Relaxed structures: HfPd6Al

In HfPd6Al, every Pd atom was replaced by Ni or Pt. Each began in the structure of HfPd6Al, and the atoms and the lattice relaxed within its symmetry.

HfPd6Al (Amm2), relaxed in HSE06:
{"group": "Amm2", "cell": {"a": 7.83, "b": 5.575, "c": 16.708}, "sites": [["Al", "2a", 0, 0, 0.0061], ["Al", "2b", 0.5, 0, 0.6647], ["Al", "2b", 0.5, 0, 0.9967], ["Hf", "2a", 0, 0, 0.3321], ["Hf", "2a", 0, 0, 0.6649], ["Hf", "2b", 0.5, 0, 0.3362], ["Pd", "2a", 0, 0, 0.1656], ["Pd", "2a", 0, 0, 0.5007], ["Pd", "2a", 0, 0, 0.8325], ["Pd", "2b", 0.5, 0, 0.1648], ["Pd", "2b", 0.5, 0, 0.5004], ["Pd", "2b", 0.5, 0, 0.8359], ["Pd", "8f", 0.2475, 0.2471, 0.9179], ["Pd", "8f", 0.2532, 0.2491, 0.0828], ["Pd", "8f", 0.2549, 0.248, 0.7492]]}

HfNi6Al (Amm2), relaxed in PBEsol:
{"group": "Amm2", "cell": {"a": 7.189, "b": 5.1, "c": 15.288}, "sites": [["Al", "2a", 0, 0, 0.0028], ["Al", "2b", 0.5, 0, 0.6659], ["Al", "2b", 0.5, 0, 0.9973], ["Hf", "2a", 0, 0, 0.3313], ["Hf", "2a", 0, 0, 0.6662], ["Hf", "2b", 0.5, 0, 0.3366], ["Ni", "2a", 0, 0, 0.1627], ["Ni", "2a", 0, 0, 0.5001], ["Ni", "2a", 0, 0, 0.8367], ["Ni", "2b", 0.5, 0, 0.163], ["Ni", "2b", 0.5, 0, 0.5038], ["Ni", "2b", 0.5, 0, 0.8337], ["Ni", "8f", 0.249, 0.2434, 0.9203], ["Ni", "8f", 0.2563, 0.2466, 0.0817], ["Ni", "8f", 0.2572, 0.2465, 0.748]]}

HfPt6Al (Amm2), relaxed in PBEsol:
{"group": "Amm2", "cell": {"a": 7.853, "b": 5.569, "c": 16.687}, "sites": [["Al", "2a", 0, 0, 0.003], ["Al", "2b", 0.5, 0, 0.665], ["Al", "2b", 0.5, 0, 0.9983], ["Hf", "2a", 0, 0, 0.3319], ["Hf", "2a", 0, 0, 0.6663], ["Hf", "2b", 0.5, 0, 0.3354], ["Pt", "2a", 0, 0, 0.1649], ["Pt", "2a", 0, 0, 0.5003], ["Pt", "2a", 0, 0, 0.8344], ["Pt", "2b", 0.5, 0, 0.1651], ["Pt", "2b", 0.5, 0, 0.5013], ["Pt", "2b", 0.5, 0, 0.8344], ["Pt", "8f", 0.2495, 0.2487, 0.9178], ["Pt", "8f", 0.252, 0.2496, 0.0829], ["Pt", "8f", 0.253, 0.2489, 0.7493]]}

HfPt6Al (Amm2), relaxed in HSE06:
{"group": "Amm2", "cell": {"a": 7.871, "b": 5.588, "c": 16.737}, "sites": [["Al", "2a", 0, 0, 0.0034], ["Al", "2b", 0.5, 0, 0.6647], ["Al", "2b", 0.5, 0, 0.998], ["Hf", "2a", 0, 0, 0.3319], ["Hf", "2a", 0, 0, 0.6663], ["Hf", "2b", 0.5, 0, 0.3356], ["Pt", "2a", 0, 0, 0.1647], ["Pt", "2a", 0, 0, 0.5004], ["Pt", "2a", 0, 0, 0.8343], ["Pt", "2b", 0.5, 0, 0.1648], ["Pt", "2b", 0.5, 0, 0.5014], ["Pt", "2b", 0.5, 0, 0.8346], ["Pt", "8f", 0.2494, 0.2486, 0.9179], ["Pt", "8f", 0.2523, 0.2495, 0.0828], ["Pt", "8f", 0.2534, 0.2488, 0.7492]]}

HfNi6Al (Amm2), held on the lattice of HfPd6Al, spin-polarized, relaxed in r2SCAN:
{"group": "Amm2", "cell": {"a": 7.827, "b": 5.573, "c": 16.703}, "sites": [["Al", "2a", 0, 0, 0.0031], ["Al", "2b", 0.5, 0, 0.6689], ["Al", "2b", 0.5, 0, 0.9935], ["Hf", "2a", 0, 0, 0.3298], ["Hf", "2a", 0, 0, 0.6679], ["Hf", "2b", 0.5, 0, 0.3371], ["Ni", "2a", 0, 0, 0.1633], ["Ni", "2a", 0, 0, 0.5003], ["Ni", "2a", 0, 0, 0.8354], ["Ni", "2b", 0.5, 0, 0.1626], ["Ni", "2b", 0.5, 0, 0.5052], ["Ni", "2b", 0.5, 0, 0.833], ["Ni", "8f", 0.2491, 0.2465, 0.9194], ["Ni", "8f", 0.2559, 0.2476, 0.7486], ["Ni", "8f", 0.2574, 0.2476, 0.082]]}

HfNi6Al (Amm2), held on the lattice of HfPd6Al, spin-polarized, relaxed in PBEsol:
{"group": "Amm2", "cell": {"a": 7.783, "b": 5.537, "c": 16.594}, "sites": [["Al", "2a", 0, 0, 0.0038], ["Al", "2b", 0.5, 0, 0.6662], ["Al", "2b", 0.5, 0, 0.996], ["Hf", "2a", 0, 0, 0.3303], ["Hf", "2a", 0, 0, 0.6669], ["Hf", "2b", 0.5, 0, 0.337], ["Ni", "2a", 0, 0, 0.1639], ["Ni", "2a", 0, 0, 0.4999], ["Ni", "2a", 0, 0, 0.8354], ["Ni", "2b", 0.5, 0, 0.1647], ["Ni", "2b", 0.5, 0, 0.503], ["Ni", "2b", 0.5, 0, 0.833], ["Ni", "8f", 0.2488, 0.2469, 0.9192], ["Ni", "8f", 0.2548, 0.2486, 0.0822], ["Ni", "8f", 0.2556, 0.2476, 0.7486]]}
